Relaxed surfaces of Nb2VMn3 (R-3m)

Miller indices refer to the conventional cell with roughly a = 5.0 Å, c = 12.7 Å. A slab's termination, or an adsorbate's site, needn't be the most stable one. Unless it was free, the lattice is the bulk crystal's, which may come from another functional.

A (0001) slab (9 Mn, 6 Nb and 3 V atoms, net moment 14.7 μB), relaxed in r2SCAN with the first 6 atoms held:
18
Lattice="5.0221 0 0 -2.5111 4.3493 0 0 0 25.0565" pbc="T T F"
Mn 1.256 0.725 11.303
Mn 3.767 0.725 11.303
Mn 2.511 2.9 11.303
Nb 0 2.9 12.764
V 0 0 13.259
Nb 2.511 1.45 13.754
Mn -1.226 2.192 7.453
Mn 1.226 2.192 7.453
Mn 0 4.315 7.453
Nb 0 0 8.792
V 2.511 1.45 9.396
Nb 0 2.9 9.871
Mn 0 1.459 15.21
Mn -1.247 3.62 15.21
Mn 1.247 3.62 15.21
Nb 2.511 1.45 16.571
V 0 2.9 17.253
Nb 0 0 17.443

A (0001) slab (18 Mn, 12 Nb and 6 V atoms, net moment 26.1 μB), relaxed in r2SCAN:
36
Lattice="5.0221 0 0 0 8.6986 0 0 0 26.5177" pbc="T T F"
V 0 0.053 7.472
Nb 2.511 1.479 8.169
Nb 0 5.731 8.18
Mn 0 1.451 9.327
Mn 1.265 3.629 9.341
Mn 3.757 3.629 9.341
Mn 2.511 5.789 9.301
Mn 1.248 7.98 9.32
Mn 3.774 7.98 9.32
Nb 2.511 1.433 10.825
Nb 0 5.811 10.824
V 0 2.893 11.326
V 2.511 7.25 11.314
Nb 2.511 4.353 11.772
Nb 0 8.696 11.789
Mn 2.511 0 13.259
Mn 1.257 2.178 13.258
Mn 3.765 2.178 13.258
Mn 0 4.349 13.259
Mn 1.257 6.52 13.26
Mn 3.765 6.52 13.26
Nb 0 0.002 14.728
Nb 2.511 4.345 14.746
V 2.511 1.448 15.204
V 0 5.806 15.192
Nb 0 2.888 15.693
Nb 2.511 7.266 15.693
Mn 1.248 0.719 17.198
Mn 3.774 0.719 17.198
Mn 2.511 2.909 17.216
Mn 1.265 5.07 17.176
Mn 3.757 5.07 17.176
Mn 0 7.247 17.191
Nb 0 2.967 18.338
Nb 2.511 7.219 18.348
V 0 8.646 19.046

A (10-14) slab (15 Mn, 10 Nb and 5 V atoms, net moment 27.6 μB), relaxed in r2SCAN with the first 12 atoms held:
30
Lattice="5.0221 0 0 0 6.9955 0 0 0 25.7314" pbc="T T F"
V 0 0 11.044
Mn 2.511 3.498 11.044
Nb 2.511 0.925 12.265
Nb 0 2.68 12.255
Mn 1.256 5.3 12.26
Mn 3.767 5.3 12.26
Mn 0 0.108 13.476
V 2.511 3.605 13.476
Mn 1.256 1.91 14.693
Mn 3.767 1.91 14.693
Nb 0 4.53 14.698
Nb 2.511 6.286 14.688
Mn 1.248 5.031 7.331
Mn 3.774 5.031 7.331
Nb 2.511 0.715 7.558
Nb 0 2.39 7.555
V 2.511 3.293 8.57
Mn 0 6.918 8.562
Nb 0 4.316 9.83
Nb 2.511 6.117 9.782
Mn 1.249 1.697 9.87
Mn 3.773 1.697 9.87
V 0 0.238 15.94
Mn 2.511 3.712 15.958
Nb 2.511 1.159 17.02
Nb 0 2.95 17.007
Mn 1.266 5.551 17.201
Mn 3.757 5.551 17.201
V 2.511 3.527 18.326
Mn 0 0.676 18.496

A (01-15) slab (30 Mn, 20 Nb and 10 V atoms, net moment 49.7 μB), relaxed in r2SCAN:
60
Lattice="5.0221 0 0 0 16.4746 0 0 0 25.1091" pbc="T T F"
Mn 2.511 2.972 7.339
Mn 1.28 0.89 8.345
Mn 3.742 0.89 8.345
Nb 2.511 14.731 8.347
V 2.511 5.212 8.36
Nb 0 6.62 8.423
Mn 1.228 9.258 8.422
Mn 3.794 9.258 8.422
V 0 13.175 8.419
Nb 0 3.522 8.701
Nb 2.511 11.79 8.928
Mn 0 15.374 9.441
Mn 2.511 7.263 9.498
Nb 2.511 2.674 10.17
Nb 0 10.918 10.309
V 0 1.15 10.456
Mn 1.262 5.288 10.457
Mn 3.76 5.288 10.457
Mn 1.245 13.495 10.51
Mn 3.777 13.495 10.51
V 2.511 9.403 10.57
Nb 2.511 16.071 10.696
Nb 0 7.886 10.811
Mn 0 3.369 11.468
Mn 2.511 11.599 11.577
Nb 2.511 7.076 12.347
Nb 0 15.315 12.283
Mn 1.257 1.455 12.488
Mn 3.765 1.455 12.488
V 0 5.575 12.555
Mn 1.257 9.696 12.622
Mn 3.765 9.696 12.622
V 2.511 13.812 12.555
Nb 2.511 4.074 12.762
Nb 0 12.31 12.826
Mn 2.511 16.026 13.532
Mn 0 7.781 13.641
Nb 0 3.265 14.298
Nb 2.511 11.554 14.413
V 2.511 1.748 14.539
Mn 1.245 14.13 14.599
Mn 3.777 14.13 14.599
Mn 1.262 5.863 14.652
Mn 3.76 5.863 14.652
V 0 10 14.653
Nb 0 0.232 14.8
Nb 2.511 8.476 14.939
Mn 2.511 3.887 15.611
Mn 0 12.251 15.668
Nb 2.511 15.835 16.182
Nb 0 7.628 16.408
Mn 1.228 1.893 16.688
Mn 3.794 1.893 16.688
Nb 0 4.531 16.686
V 2.511 5.938 16.749
V 0 14.449 16.69
Mn 1.28 10.26 16.764
Mn 3.742 10.26 16.764
Nb 2.511 12.894 16.763
Mn 2.511 8.178 17.77

A (10-17) slab (42 Mn, 28 Nb and 14 V atoms, net moment 71.8 μB), relaxed in r2SCAN:
84
Lattice="10.0442 0 0 -2.5111 10.8764 0 0 0 25.7319" pbc="T T F"
Mn 7.54 1.652 7.364
Nb 2.533 6.58 7.874
Nb 7.519 6.556 7.861
Mn 1.249 4.032 8.11
Mn 3.774 4.017 8.1
Mn 6.276 4.044 8.105
Mn 8.79 4.053 8.104
V 7.432 9.642 8.156
V 2.611 9.654 8.157
Nb -0.004 1.571 8.887
Nb 5.031 1.567 8.886
Mn 5.022 6.138 8.863
Mn 0.002 6.151 8.867
Nb 0 10.744 9.278
Nb 5.023 10.717 9.341
V 2.511 2.677 9.739
Mn -1.267 8.222 9.683
Mn 1.266 8.222 9.683
Mn 3.753 8.197 9.691
Mn 6.29 8.196 9.694
V 7.535 2.71 9.762
Nb 2.507 5.593 10.325
Nb 7.538 5.61 10.33
Mn 2.507 10.237 10.489
Mn 7.538 10.236 10.486
Nb -0.005 3.937 10.726
Nb 5.028 3.933 10.723
Mn 1.248 1.386 11.324
Mn 3.774 1.386 11.324
Mn 6.275 1.381 11.334
Mn 8.792 1.381 11.334
V 0.002 6.819 11.284
V 5.02 6.81 11.29
Nb 0.001 9.748 11.837
Nb 5.022 9.73 11.899
Mn 2.511 3.396 12.115
Mn 7.534 3.394 12.114
Nb 2.504 7.998 12.249
Nb 7.54 7.999 12.251
V 0 0 12.866
V 5.022 0 12.866
Mn -1.256 5.438 12.866
Mn 1.254 5.44 12.863
Mn 3.767 5.438 12.866
Mn 6.279 5.437 12.869
Nb -0.007 2.877 13.481
Nb 5.029 2.879 13.483
Mn -0.001 7.482 13.618
Mn 5.022 7.481 13.617
Nb 2.512 1.146 13.833
Nb 7.532 1.128 13.895
V 2.513 4.067 14.442
V 7.532 4.058 14.448
Mn -1.259 9.495 14.398
Mn 1.258 9.496 14.398
Mn 3.759 9.491 14.408
Mn 6.285 9.491 14.408
Nb 2.505 6.944 15.009
Nb 7.538 6.939 15.005
Mn -0.005 0.64 15.246
Mn 5.027 0.64 15.243
Nb -0.005 5.266 15.402
Nb 5.026 5.284 15.407
Mn 1.243 2.68 16.038
Mn 3.78 2.679 16.041
Mn 6.267 2.655 16.049
Mn 8.8 2.655 16.049
V -0.002 8.167 15.97
V 5.022 8.199 15.993
Nb 2.51 0.16 16.391
Nb 7.533 0.132 16.454
Nb 2.502 9.309 16.846
Nb 7.538 9.306 16.845
Mn 2.512 4.738 16.869
Mn 7.531 4.725 16.865
V 0.101 1.235 17.576
V 4.922 1.222 17.575
Mn -1.257 6.823 17.628
Mn 1.257 6.832 17.627
Mn 6.284 6.844 17.622
Mn 3.759 6.859 17.632
Nb 0.014 4.321 17.871
Nb 5 4.297 17.858
Mn -0.007 9.225 18.368
